Relaxed structures from a DFT study of these cases, among others:
- the removal of one surface atom as Cu(g) on bare Cu(100)
- the removal of one surface atom as CuCl(g) on initially bare Cu(100), after adsorbing 1.0 Cl per nm²
- the reaction 1/2 Cl2(g) → Cl(surface) on initially bare Cu(100), after adsorbing 1.0 Cl per nm²
- the reaction Cl(g) → Cl(surface) on initially bare Cu(100), after adsorbing 1.0 Cl per nm²
- the reaction HCl(g) → Cl(surface) + 1/2 H2(g) on initially bare Cu(100), after adsorbing 1.0 Cl per nm²
- the removal of one surface atom as Cu(g) on initially bare Cu(100), after adsorbing 1.0 Cl per nm²
- the removal of one surface atom as CuCl2(g) on initially bare Cu(100), after adsorbing 3.9 Cl per nm²
- the reaction HCl(g) → Cl(surface) + 1/2 H2(g) on initially bare Cu(100), after adsorbing 3.9 Cl per nm²

They can include metastable forms and reference structures, such as a clean host or a free molecule. Learned potentials proposed many of the starting structures, and made any amorphous part.

The starting surface (Cu80), relaxed in r2SCAN+rVV10 with the first 32 atoms held:
80
Lattice="10.07 0 0 0 10.07 0 0 0 27" pbc="T T F"
Cu 1.259 1.259 2
Cu 3.776 1.259 2
Cu 6.294 1.259 2
Cu 8.811 1.259 2
Cu 1.259 3.776 2
Cu 3.776 3.776 2
Cu 6.294 3.776 2
Cu 8.811 3.776 2
Cu 1.259 6.294 2
Cu 3.776 6.294 2
Cu 6.294 6.294 2
Cu 8.811 6.294 2
Cu 1.259 8.811 2
Cu 3.776 8.811 2
Cu 6.294 8.811 2
Cu 8.811 8.811 2
Cu 0 0 3.78
Cu 2.518 0 3.78
Cu 5.035 0 3.78
Cu 7.552 0 3.78
Cu 0 2.518 3.78
Cu 2.518 2.518 3.78
Cu 5.035 2.518 3.78
Cu 7.552 2.518 3.78
Cu 0 5.035 3.78
Cu 2.518 5.035 3.78
Cu 5.035 5.035 3.78
Cu 7.552 5.035 3.78
Cu 0 7.552 3.78
Cu 2.518 7.552 3.78
Cu 5.035 7.552 3.78
Cu 7.552 7.552 3.78
Cu 1.258 1.259 5.567
Cu 3.777 1.258 5.567
Cu 6.294 1.258 5.567
Cu 8.812 1.259 5.567
Cu 1.259 3.777 5.567
Cu 3.776 3.776 5.568
Cu 6.295 3.776 5.567
Cu 8.811 3.776 5.567
Cu 1.259 6.294 5.567
Cu 3.777 6.293 5.567
Cu 6.294 6.294 5.567
Cu 8.812 6.295 5.568
Cu 1.259 8.811 5.567
Cu 3.776 8.81 5.567
Cu 6.293 8.811 5.567
Cu 8.811 8.812 5.568
Cu -0.001 0.002 7.359
Cu 2.517 -0.001 7.356
Cu 7.552 0.001 7.358
Cu 0 2.52 7.357
Cu 2.517 2.518 7.357
Cu 5.035 2.516 7.357
Cu 7.552 2.518 7.357
Cu 0 5.036 7.357
Cu 2.518 5.035 7.358
Cu 5.035 5.034 7.359
Cu 7.553 5.035 7.357
Cu 0 7.554 7.358
Cu 2.518 7.552 7.357
Cu 5.035 7.551 7.358
Cu 7.553 7.553 7.358
Cu 5.035 10.069 7.358
Cu 1.257 1.261 9.086
Cu 3.774 1.256 9.086
Cu 6.291 1.259 9.086
Cu 8.809 1.262 9.086
Cu 1.26 3.778 9.086
Cu 3.778 3.773 9.086
Cu 6.295 3.775 9.087
Cu 8.813 3.778 9.087
Cu 1.258 6.295 9.086
Cu 3.775 6.291 9.086
Cu 6.294 6.293 9.086
Cu 8.81 6.295 9.086
Cu 1.261 8.813 9.086
Cu 3.777 8.809 9.087
Cu 6.295 8.811 9.085
Cu 8.813 8.813 9.086

A coverage's candidates (ClCu80), relaxed in r2SCAN+rVV10 with the first 32 atoms held:
81
Lattice="10.07 0 0 0 10.07 0 0 0 27" pbc="T T F"
Cu 1.259 1.259 2
Cu 3.776 1.259 2
Cu 6.294 1.259 2
Cu 8.811 1.259 2
Cu 1.259 3.776 2
Cu 3.776 3.776 2
Cu 6.294 3.776 2
Cu 8.811 3.776 2
Cu 1.259 6.294 2
Cu 3.776 6.294 2
Cu 6.294 6.294 2
Cu 8.811 6.294 2
Cu 1.259 8.811 2
Cu 3.776 8.811 2
Cu 6.294 8.811 2
Cu 8.811 8.811 2
Cu 0 0 3.78
Cu 2.518 0 3.78
Cu 5.035 0 3.78
Cu 7.552 0 3.78
Cu 0 2.518 3.78
Cu 2.518 2.518 3.78
Cu 5.035 2.518 3.78
Cu 7.552 2.518 3.78
Cu 0 5.035 3.78
Cu 2.518 5.035 3.78
Cu 5.035 5.035 3.78
Cu 7.552 5.035 3.78
Cu 0 7.552 3.78
Cu 2.518 7.552 3.78
Cu 5.035 7.552 3.78
Cu 7.552 7.552 3.78
Cu 1.255 1.254 5.568
Cu 3.78 1.254 5.568
Cu 6.294 1.257 5.565
Cu 8.811 1.257 5.565
Cu 1.255 3.78 5.568
Cu 3.781 3.78 5.568
Cu 6.294 3.778 5.565
Cu 8.811 3.778 5.565
Cu 1.257 6.294 5.565
Cu 3.778 6.294 5.565
Cu 6.293 6.292 5.56
Cu 8.813 6.292 5.56
Cu 1.257 8.811 5.565
Cu 3.778 8.811 5.565
Cu 6.292 8.812 5.56
Cu 8.813 8.812 5.56
Cu 2.518 0.005 7.344
Cu 0.006 2.517 7.344
Cu 5.03 2.517 7.344
Cu 7.553 2.517 7.336
Cu 2.518 5.029 7.344
Cu 2.517 7.552 7.336
Cu 7.552 7.552 7.328
Cu 2.518 2.518 7.354
Cu 5.05 5.049 7.369
Cu 10.055 5.049 7.369
Cu 7.553 5.051 7.361
Cu 5.051 7.552 7.361
Cu 10.054 7.552 7.361
Cu 5.049 10.056 7.369
Cu 7.553 10.054 7.361
Cu 10.056 10.055 7.369
Cu 1.257 1.257 9.08
Cu 3.779 1.257 9.08
Cu 6.296 1.274 9.07
Cu 8.809 1.274 9.07
Cu 1.257 3.779 9.08
Cu 3.779 3.779 9.08
Cu 6.296 3.76 9.07
Cu 8.81 3.76 9.07
Cu 1.275 6.296 9.07
Cu 3.76 6.296 9.07
Cu 6.263 6.264 9.135
Cu 8.841 6.264 9.136
Cu 1.275 8.809 9.07
Cu 3.76 8.809 9.07
Cu 6.264 8.841 9.134
Cu 8.84 8.841 9.134
Cl 7.553 7.549 10.779

A coverage's candidates (Cl4Cu80), relaxed in r2SCAN+rVV10 with the first 32 atoms held:
84
Lattice="10.07 0 0 0 10.07 0 0 0 27" pbc="T T F"
Cu 1.259 1.259 2
Cu 3.776 1.259 2
Cu 6.294 1.259 2
Cu 8.811 1.259 2
Cu 1.259 3.776 2
Cu 3.776 3.776 2
Cu 6.294 3.776 2
Cu 8.811 3.776 2
Cu 1.259 6.294 2
Cu 3.776 6.294 2
Cu 6.294 6.294 2
Cu 8.811 6.294 2
Cu 1.259 8.811 2
Cu 3.776 8.811 2
Cu 6.294 8.811 2
Cu 8.811 8.811 2
Cu 0 0 3.78
Cu 2.518 0 3.78
Cu 5.035 0 3.78
Cu 7.552 0 3.78
Cu 0 2.518 3.78
Cu 2.518 2.518 3.78
Cu 5.035 2.518 3.78
Cu 7.552 2.518 3.78
Cu 0 5.035 3.78
Cu 2.518 5.035 3.78
Cu 5.035 5.035 3.78
Cu 7.552 5.035 3.78
Cu 0 7.552 3.78
Cu 2.518 7.552 3.78
Cu 5.035 7.552 3.78
Cu 7.552 7.552 3.78
Cu 1.265 1.252 5.561
Cu 3.769 1.252 5.561
Cu 6.3 1.252 5.561
Cu 8.804 1.252 5.561
Cu 1.266 3.783 5.561
Cu 3.769 3.783 5.561
Cu 6.301 3.783 5.561
Cu 8.805 3.783 5.561
Cu 1.266 6.287 5.561
Cu 3.77 6.287 5.561
Cu 6.301 6.287 5.561
Cu 8.805 6.287 5.561
Cu 1.266 8.818 5.561
Cu 3.769 8.818 5.561
Cu 6.301 8.818 5.561
Cu 8.805 8.818 5.561
Cu 0 0 7.344
Cu 5.035 0 7.345
Cu 0 2.517 7.301
Cu 2.518 2.517 7.344
Cu 5.035 2.517 7.3
Cu 7.552 2.517 7.345
Cu 0 5.035 7.345
Cu 5.035 5.035 7.344
Cu 0 7.552 7.3
Cu 2.518 7.552 7.344
Cu 5.035 7.553 7.3
Cu 7.553 7.552 7.344
Cu 2.518 0 7.408
Cu 7.552 0 7.408
Cu 2.517 5.035 7.408
Cu 7.553 5.035 7.408
Cu 1.27 1.246 9.107
Cu 3.765 1.248 9.107
Cu 6.305 1.247 9.107
Cu 8.8 1.248 9.107
Cu 1.27 3.786 9.105
Cu 3.765 3.788 9.105
Cu 6.304 3.787 9.105
Cu 8.8 3.787 9.105
Cu 1.271 6.281 9.107
Cu 3.766 6.283 9.107
Cu 6.306 6.282 9.107
Cu 8.801 6.283 9.107
Cu 1.269 8.821 9.105
Cu 3.765 8.823 9.105
Cu 6.305 8.822 9.106
Cu 8.8 8.822 9.104
Cl 0 2.514 10.771
Cl 5.036 2.514 10.771
Cl 0.001 7.547 10.771
Cl 5.036 7.551 10.772

A coverage's candidates (Cl8Cu80), relaxed in r2SCAN+rVV10 with the first 32 atoms held:
88
Lattice="10.07 0 0 0 10.07 0 0 0 27" pbc="T T F"
Cu 1.259 1.259 2
Cu 3.776 1.259 2
Cu 6.294 1.259 2
Cu 8.811 1.259 2
Cu 1.259 3.776 2
Cu 3.776 3.776 2
Cu 6.294 3.776 2
Cu 8.811 3.776 2
Cu 1.259 6.294 2
Cu 3.776 6.294 2
Cu 6.294 6.294 2
Cu 8.811 6.294 2
Cu 1.259 8.811 2
Cu 3.776 8.811 2
Cu 6.294 8.811 2
Cu 8.811 8.811 2
Cu 0 0 3.78
Cu 2.518 0 3.78
Cu 5.035 0 3.78
Cu 7.552 0 3.78
Cu 0 2.518 3.78
Cu 2.518 2.518 3.78
Cu 5.035 2.518 3.78
Cu 7.552 2.518 3.78
Cu 0 5.035 3.78
Cu 2.518 5.035 3.78
Cu 5.035 5.035 3.78
Cu 7.552 5.035 3.78
Cu 0 7.552 3.78
Cu 2.518 7.552 3.78
Cu 5.035 7.552 3.78
Cu 7.552 7.552 3.78
Cu 1.259 1.259 5.561
Cu 3.776 1.259 5.561
Cu 6.294 1.259 5.561
Cu 8.811 1.259 5.561
Cu 1.259 3.776 5.561
Cu 3.776 3.776 5.561
Cu 6.294 3.776 5.561
Cu 8.811 3.776 5.561
Cu 1.259 6.294 5.561
Cu 3.776 6.294 5.561
Cu 6.294 6.294 5.561
Cu 8.811 6.294 5.561
Cu 1.259 8.811 5.561
Cu 3.776 8.811 5.561
Cu 6.294 8.811 5.561
Cu 8.811 8.811 5.561
Cu 0 0 7.344
Cu 5.035 0 7.344
Cu 2.517 2.517 7.344
Cu 7.552 2.518 7.344
Cu 0 5.035 7.344
Cu 5.035 5.035 7.344
Cu 2.518 7.552 7.344
Cu 7.553 7.553 7.344
Cu 2.518 0 7.353
Cu 7.552 0 7.353
Cu 0 2.517 7.353
Cu 5.035 2.518 7.353
Cu 2.518 5.035 7.353
Cu 7.553 5.035 7.353
Cu 0 7.552 7.353
Cu 5.035 7.552 7.353
Cu 1.259 1.259 9.136
Cu 3.777 1.258 9.136
Cu 6.294 1.26 9.136
Cu 8.812 1.258 9.136
Cu 1.258 3.777 9.136
Cu 3.776 3.775 9.136
Cu 6.293 3.777 9.136
Cu 8.81 3.776 9.136
Cu 1.26 6.294 9.136
Cu 3.777 6.293 9.136
Cu 6.295 6.295 9.136
Cu 8.812 6.293 9.136
Cu 1.258 8.812 9.136
Cu 3.776 8.81 9.136
Cu 6.293 8.812 9.136
Cu 8.811 8.811 9.136
Cl 2.517 -0.001 10.783
Cl 7.552 0 10.783
Cl 0 2.517 10.783
Cl 5.035 2.517 10.783
Cl 2.518 5.035 10.783
Cl 7.552 5.034 10.783
Cl 0 7.552 10.783
Cl 5.035 7.552 10.783

A coverage's candidates (Cl12Cu80), relaxed in r2SCAN+rVV10 with the first 32 atoms held:
92
Lattice="10.07 0 0 0 10.07 0 0 0 27" pbc="T T F"
Cu 1.259 1.259 2
Cu 3.776 1.259 2
Cu 6.294 1.259 2
Cu 8.811 1.259 2
Cu 1.259 3.776 2
Cu 3.776 3.776 2
Cu 6.294 3.776 2
Cu 8.811 3.776 2
Cu 1.259 6.294 2
Cu 3.776 6.294 2
Cu 6.294 6.294 2
Cu 8.811 6.294 2
Cu 1.259 8.811 2
Cu 3.776 8.811 2
Cu 6.294 8.811 2
Cu 8.811 8.811 2
Cu 0 0 3.78
Cu 2.518 0 3.78
Cu 5.035 0 3.78
Cu 7.552 0 3.78
Cu 0 2.518 3.78
Cu 2.518 2.518 3.78
Cu 5.035 2.518 3.78
Cu 7.552 2.518 3.78
Cu 0 5.035 3.78
Cu 2.518 5.035 3.78
Cu 5.035 5.035 3.78
Cu 7.552 5.035 3.78
Cu 0 7.552 3.78
Cu 2.518 7.552 3.78
Cu 5.035 7.552 3.78
Cu 7.552 7.552 3.78
Cu 3.792 1.272 5.545
Cu 3.795 8.797 5.539
Cu 1.248 1.266 5.569
Cu 6.313 1.258 5.569
Cu 8.822 1.259 5.584
Cu 1.242 3.772 5.571
Cu 3.762 3.775 5.565
Cu 6.294 3.78 5.557
Cu 8.798 3.781 5.562
Cu 1.248 6.287 5.57
Cu 3.773 6.276 5.56
Cu 6.287 6.3 5.569
Cu 8.799 6.295 5.556
Cu 1.245 8.805 5.559
Cu 6.32 8.811 5.564
Cu 8.822 8.83 5.582
Cu 2.607 10.042 7.206
Cu 5.017 2.51 7.318
Cu 5.009 5.031 7.348
Cu 7.539 5.041 7.33
Cu 2.511 7.524 7.323
Cu 5.014 7.571 7.344
Cu 10.051 7.562 7.333
Cu 5.079 10.067 7.333
Cu 0.029 0.014 7.427
Cu 7.584 0.013 7.397
Cu 2.499 2.517 7.357
Cu 7.537 2.508 7.383
Cu 10.034 2.538 7.36
Cu 2.491 5.017 7.371
Cu 10.061 5.045 7.376
Cu 7.547 7.574 7.368
Cu 6.171 1.294 9.145
Cu 1.221 3.747 9.147
Cu 3.776 3.698 9.116
Cu 6.26 3.796 9.103
Cu 3.752 6.318 9.123
Cu 6.265 6.295 9.104
Cu 8.777 6.315 9.123
Cu 1.212 6.398 9.13
Cu 3.689 8.861 9.146
Cl 1.822 0.296 9.21
Cu 8.813 1.281 9.198
Cu 8.785 3.785 9.155
Cu 6.244 8.82 9.153
Cu 8.86 8.797 9.17
Cl 5.032 0.018 10.677
Cl 5.029 5.079 10.731
Cl 9.965 5.113 10.75
Cl 2.509 7.439 10.7
Cl 7.424 2.659 10.765
Cl 2.507 2.921 10.83
Cl 7.423 7.462 10.757
Cl 9.351 10.062 11.032
Cu 0.447 0.5 13.01
Cu 2.17 2.414 13.123
Cl 0.015 2.625 13.322
Cu 2.836 0.088 13.743
Cl 1.322 8.679 13.703
Cl 4.152 1.757 13.789

A coverage's candidates (Cl16Cu80, net moment 1.1 μB), relaxed in r2SCAN+rVV10 with the first 32 atoms held:
96
Lattice="10.07 0 0 0 10.07 0 0 0 27" pbc="T T F"
Cu 1.259 1.259 2
Cu 3.776 1.259 2
Cu 6.294 1.259 2
Cu 8.811 1.259 2
Cu 1.259 3.776 2
Cu 3.776 3.776 2
Cu 6.294 3.776 2
Cu 8.811 3.776 2
Cu 1.259 6.294 2
Cu 3.776 6.294 2
Cu 6.294 6.294 2
Cu 8.811 6.294 2
Cu 1.259 8.811 2
Cu 3.776 8.811 2
Cu 6.294 8.811 2
Cu 8.811 8.811 2
Cu 0 0 3.78
Cu 2.518 0 3.78
Cu 5.035 0 3.78
Cu 7.552 0 3.78
Cu 0 2.518 3.78
Cu 2.518 2.518 3.78
Cu 5.035 2.518 3.78
Cu 7.552 2.518 3.78
Cu 0 5.035 3.78
Cu 2.518 5.035 3.78
Cu 5.035 5.035 3.78
Cu 7.552 5.035 3.78
Cu 0 7.552 3.78
Cu 2.518 7.552 3.78
Cu 5.035 7.552 3.78
Cu 7.552 7.552 3.78
Cu 1.271 6.285 5.54
Cu 3.787 6.271 5.525
Cu 1.255 1.268 5.563
Cu 3.765 1.269 5.571
Cu 6.303 1.259 5.607
Cu 8.79 1.269 5.607
Cu 1.251 3.78 5.558
Cu 3.797 3.771 5.57
Cu 6.312 3.755 5.597
Cu 8.808 3.762 5.595
Cu 6.306 6.287 5.568
Cu 8.8 6.287 5.558
Cu 1.256 8.818 5.552
Cu 3.765 8.829 5.565
Cu 6.288 8.821 5.563
Cu 8.806 8.831 5.565
Cu 2.52 2.559 7.316
Cu 2.531 5.055 7.328
Cu 0.015 7.536 7.259
Cu 5.026 7.523 7.285
Cu 7.561 7.545 7.329
Cu 2.538 7.561 7.289
Cu 5.011 10.04 7.312
Cu 10.019 10.04 7.311
Cu 7.532 0.01 7.393
Cu 0.015 2.547 7.378
Cu 5.04 2.51 7.39
Cu 7.566 2.533 7.446
Cu 5.08 5.027 7.362
Cu 7.572 5.052 7.401
Cu 10.059 5.057 7.356
Cu 2.494 10.043 7.371
Cu 1.31 6.397 9.036
Cl 1.074 0.677 9.116
Cu 3.755 3.8 9.069
Cu 1.335 3.89 9.069
Cu 3.749 6.285 9.073
Cu 6.239 6.402 9.141
Cu 3.809 8.746 9.099
Cu 6.238 3.867 9.246
Cu 8.925 3.872 9.238
Cu 8.894 6.408 9.153
Cl 7.532 8.763 9.338
Cl 4.592 0.815 9.388
Cl 7.612 2.068 9.81
Cl 0.339 7.48 10.735
Cl 7.538 5.462 10.817
Cl 4.557 7.455 10.945
Cl 0.513 3.523 11.079
Cl 4.466 3.778 11.175
Cu 2.425 6.909 11.292
Cl 3.254 0.411 12.431
Cl 9.731 0.281 12.636
Cu 4.719 2.082 12.644
Cu 1.414 1.448 13.211
Cu 0.738 4.021 13.318
Cl 2.095 5.925 13.324
Cu 8.96 2.095 13.486
Cl 6.621 1.449 13.689
Cu 6.378 3.596 13.893
Cu 3.813 4.331 13.851
Cl 5.597 5.576 14.115
Cl 8.805 4.06 14.417
Cl 2.368 2.851 14.689
